Relaxed structures: Sc5N4

One point defect at a time was put into Sc5N4: N vacancy (site 1 of 2); Sc vacancy (site 1 of 3); Sc vacancy (site 3 of 3). The perfect cell has 36 atoms. Its lattice was held, and the atoms relaxed.

Sc5N4 (R-3m), relaxed in PBEsol:
{"group": "R-3m", "cell": {"a": 3.181, "c": 38.952}, "sites": [["N", "6c", 0, 0, 0.1009], ["N", "6c", 0, 0, 0.2999], ["Sc", "3a", 0, 0, 0], ["Sc", "6c", 0, 0, 0.2045], ["Sc", "6c", 0, 0, 0.3976]]}

A neutral N vacancy (site 1 of 2) in Sc5N4 (R-3m), 36-atom cell, relaxed in r2SCAN:
{"group": "R3m", "cell": {"a": 6.406, "c": 39.292}, "sites": [["N", "3a", 0, 0, 0.3001], ["N", "3a", 0, 0, 0.6997], ["N", "3a", 0, 0, 0.8995], ["N", "9b", 0.0002, 0.5001, 0.2999], ["N", "9b", 0.0005, 0.5002, 0.8993], ["N", "9b", 0.0013, 0.5007, 0.7003], ["N", "9b", 0.1673, 0.3345, 0.4337], ["Sc", "3a", 0, 0, 0], ["Sc", "3a", 0, 0, 0.2039], ["Sc", "3a", 0, 0, 0.3983], ["Sc", "3a", 0, 0, 0.6022], ["Sc", "3a", 0, 0, 0.7951], ["Sc", "9b", 0.0002, 0.5001, 0.6021], ["Sc", "9b", 0.0016, 0.5008, 0.9995], ["Sc", "9b", 0.0087, 0.5044, 0.3969], ["Sc", "9b", 0.167, 0.3339, 0.538], ["Sc", "9b", 0.1716, 0.3431, 0.1304]]}

A neutral N vacancy (site 1 of 2) in Sc5N4 (R-3m), 36-atom cell, relaxed in PBEsol:
{"group": "R3m", "cell": {"a": 6.362, "c": 38.952}, "sites": [["N", "3a", 0, 0, 0.1007], ["N", "3a", 0, 0, 0.3003], ["N", "3a", 0, 0, 0.6999], ["N", "9b", 0.001, 0.5005, 0.8993], ["N", "9b", 0.1668, 0.3335, 0.0335], ["N", "9b", 0.1669, 0.3338, 0.4342], ["N", "9b", 0.1674, 0.3347, 0.633], ["Sc", "3a", 0, 0, 0.2047], ["Sc", "3a", 0, 0, 0.3979], ["Sc", "3a", 0, 0, 0.6018], ["Sc", "3a", 0, 0, 0.796], ["Sc", "3a", 0, 0, 0], ["Sc", "9b", 0.0004, 0.5002, 0.7954], ["Sc", "9b", 0.0099, 0.5049, 0.203], ["Sc", "9b", 0.1668, 0.3336, 0.7312], ["Sc", "9b", 0.1674, 0.3348, 0.3339], ["Sc", "9b", 0.171, 0.342, 0.9364]]}

A neutral N vacancy (site 1 of 2) in Sc5N4 (R-3m), 36-atom cell, relaxed in r2SCAN+D3(BJ):
{"group": "R3m", "cell": {"a": 6.379, "c": 39.077}, "sites": [["N", "3a", 0, 0, 0.1006], ["N", "3a", 0, 0, 0.3002], ["N", "3a", 0, 0, 0.6999], ["N", "9b", 0.0011, 0.5006, 0.8995], ["N", "9b", 0.1668, 0.3336, 0.0335], ["N", "9b", 0.1669, 0.3338, 0.4342], ["N", "9b", 0.1674, 0.3347, 0.633], ["Sc", "3a", 0, 0, 0.2045], ["Sc", "3a", 0, 0, 0.398], ["Sc", "3a", 0, 0, 0.6015], ["Sc", "3a", 0, 0, 0.7964], ["Sc", "3a", 0, 0, 0], ["Sc", "9b", 0.0006, 0.5003, 0.7957], ["Sc", "9b", 0.0091, 0.5046, 0.2027], ["Sc", "9b", 0.1667, 0.3335, 0.7313], ["Sc", "9b", 0.1674, 0.3348, 0.3338], ["Sc", "9b", 0.1709, 0.3417, 0.9362]]}

A neutral Sc vacancy (site 1 of 3) in Sc5N4 (R-3m), 36-atom cell, relaxed in r2SCAN:
{"group": "R-3m", "cell": {"a": 6.406, "c": 39.292}, "sites": [["N", "6c", 0, 0, 0.1002], ["N", "6c", 0, 0, 0.3005], ["N", "18h", 0.0005, 0.5002, 0.8977], ["N", "18h", 0.0159, 0.508, 0.2975], ["Sc", "6c", 0, 0, 0.2053], ["Sc", "6c", 0, 0, 0.398], ["Sc", "9e", 0, 0.5, 0], ["Sc", "18h", 0.001, 0.5005, 0.7952], ["Sc", "18h", 0.0102, 0.5051, 0.6048]]}

A neutral Sc vacancy (site 1 of 3) in Sc5N4 (R-3m), 36-atom cell, relaxed in PBEsol:
{"group": "R-3m", "cell": {"a": 6.362, "c": 38.952}, "sites": [["N", "6c", 0, 0, 0.1004], ["N", "6c", 0, 0, 0.3005], ["N", "18h", 0.0005, 0.5002, 0.8977], ["N", "18h", 0.0154, 0.5077, 0.2976], ["Sc", "6c", 0, 0, 0.2051], ["Sc", "6c", 0, 0, 0.398], ["Sc", "9e", 0, 0.5, 0], ["Sc", "18h", 0.0011, 0.5005, 0.7954], ["Sc", "18h", 0.0096, 0.5048, 0.6045]]}

A neutral Sc vacancy (site 1 of 3) in Sc5N4 (R-3m), 36-atom cell, relaxed in r2SCAN+D3(BJ):
{"group": "R-3m", "cell": {"a": 6.379, "c": 39.077}, "sites": [["N", "6c", 0, 0, 0.1004], ["N", "6c", 0, 0, 0.3004], ["N", "18h", 0.0005, 0.5003, 0.8976], ["N", "18h", 0.0156, 0.5078, 0.2976], ["Sc", "6c", 0, 0, 0.205], ["Sc", "6c", 0, 0, 0.3981], ["Sc", "9e", 0, 0.5, 0], ["Sc", "18h", 0.0011, 0.5005, 0.7955], ["Sc", "18h", 0.01, 0.505, 0.6046]]}

A neutral Sc vacancy (site 3 of 3) in Sc5N4 (R-3m), 36-atom cell, relaxed in r2SCAN:
{"group": "R3m", "cell": {"a": 6.406, "c": 39.292}, "sites": [["N", "3a", 0, 0, 0.2008], ["N", "3a", 0, 0, 0.3996], ["N", "3a", 0, 0, 0.5995], ["N", "3a", 0, 0, 0.8006], ["N", "9b", 0.0017, 0.5009, 0.3991], ["N", "9b", 0.0023, 0.5012, 0.7989], ["N", "9b", 0.0184, 0.5092, 0.1981], ["N", "9b", 0.1744, 0.3488, 0.9372], ["Sc", "3a", 0, 0, 0.1035], ["Sc", "3a", 0, 0, 0.2974], ["Sc", "3a", 0, 0, 0.5], ["Sc", "3a", 0, 0, 0.7038], ["Sc", "9b", 0.0003, 0.5002, 0.1027], ["Sc", "9b", 0.0007, 0.5004, 0.7044], ["Sc", "9b", 0.0099, 0.5049, 0.5022], ["Sc", "9b", 0.1681, 0.3361, 0.2304], ["Sc", "9b", 0.1704, 0.3409, 0.6263]]}

A neutral Sc vacancy (site 3 of 3) in Sc5N4 (R-3m), 36-atom cell, relaxed in PBEsol:
{"group": "R3m", "cell": {"a": 6.362, "c": 38.952}, "sites": [["N", "3a", 0, 0, 0.1995], ["N", "3a", 0, 0, 0.4003], ["N", "3a", 0, 0, 0.6006], ["N", "3a", 0, 0, 0.7993], ["N", "9b", 0.0153, 0.5077, 0.3962], ["N", "9b", 0.1675, 0.335, 0.9344], ["N", "9b", 0.1678, 0.3356, 0.5344], ["N", "9b", 0.1755, 0.351, 0.1351], ["Sc", "3a", 0, 0, 0.2963], ["Sc", "3a", 0, 0, 0.5], ["Sc", "3a", 0, 0, 0.7025], ["Sc", "3a", 0, 0, 0.8967], ["Sc", "9b", 0.0026, 0.5013, 0.1028], ["Sc", "9b", 0.0072, 0.5036, 0.7068], ["Sc", "9b", 0.1668, 0.3336, 0.2307], ["Sc", "9b", 0.1671, 0.3342, 0.6291], ["Sc", "9b", 0.1713, 0.3426, 0.8313]]}

A neutral Sc vacancy (site 3 of 3) in Sc5N4 (R-3m), 36-atom cell, relaxed in r2SCAN+D3(BJ):
{"group": "R3m", "cell": {"a": 6.379, "c": 39.077}, "sites": [["N", "3a", 0, 0, 0.1995], ["N", "3a", 0, 0, 0.4003], ["N", "3a", 0, 0, 0.6006], ["N", "3a", 0, 0, 0.7992], ["N", "9b", 0.0154, 0.5077, 0.3961], ["N", "9b", 0.1675, 0.335, 0.9344], ["N", "9b", 0.1678, 0.3357, 0.5344], ["N", "9b", 0.1756, 0.3512, 0.1351], ["Sc", "3a", 0, 0, 0.2966], ["Sc", "3a", 0, 0, 0.5], ["Sc", "3a", 0, 0, 0.7024], ["Sc", "3a", 0, 0, 0.8967], ["Sc", "9b", 0.0026, 0.5013, 0.1028], ["Sc", "9b", 0.0075, 0.5038, 0.7068], ["Sc", "9b", 0.1668, 0.3336, 0.2308], ["Sc", "9b", 0.1671, 0.3342, 0.6292], ["Sc", "9b", 0.1715, 0.3431, 0.8312]]}
